Relaxed structures: Rb2CsNbO4

The Cs and Rb atoms of Rb2CsNbO4 were arranged in different patterns on the sites that they share. All patterns used one cell of 16 atoms with 6 of these sites, and the atoms and the lattice relaxed.

Rb2CsNbO4 (Fmm2), relaxed in PBEsol (GPAW):
{"group": "Fmm2", "cell": {"a": 8.714, "b": 8.716, "c": 10.286}, "sites": [["Cs", "4a", 0, 0, 0.0001], ["Nb", "4a", 0, 0, 0.5], ["O", "8c", 0, 0.1748, 0.6017], ["O", "8d", 0.1748, 0, 0.3983], ["Rb", "8b", 0.25, 0.25, 0.25]]}

Rb2CsNbO4 (I-4), relaxed in PBEsol (GPAW):
{"group": "I-4", "cell": {"a": 5.886, "c": 11.433}, "sites": [["Cs", "2d", 0, 0.5, 0.75], ["Nb", "2a", 0, 0, 0], ["O", "8g", 0.1706, 0.1922, 0.0929], ["Rb", "2b", 0, 0, 0.5], ["Rb", "2c", 0, 0.5, 0.25]]}

Rb2CsNbO4 (I-4), relaxed in r2SCAN (VASP):
{"group": "I-4", "cell": {"a": 5.932, "c": 11.573}, "sites": [["Cs", "2d", 0, 0.5, 0.75], ["Nb", "2a", 0, 0, 0], ["O", "8g", 0.1687, 0.8067, 0.0924], ["Rb", "2b", 0, 0, 0.5], ["Rb", "2c", 0, 0.5, 0.25]]}

Rb2CsNbO4 (Ama2), relaxed in r2SCAN (VASP):
{"group": "Ama2", "cell": {"a": 8.381, "b": 8.419, "c": 11.565}, "sites": [["Cs", "4a", 0, 0, 0.4936], ["Nb", "4b", 0.25, 0.2594, 0.2503], ["O", "4b", 0.25, 0.076, 0.1594], ["O", "4b", 0.25, 0.438, 0.1564], ["O", "8c", 0.0685, 0.264, 0.3428], ["Rb", "4a", 0, 0, 0.005], ["Rb", "4b", 0.25, 0.2492, 0.7497]]}
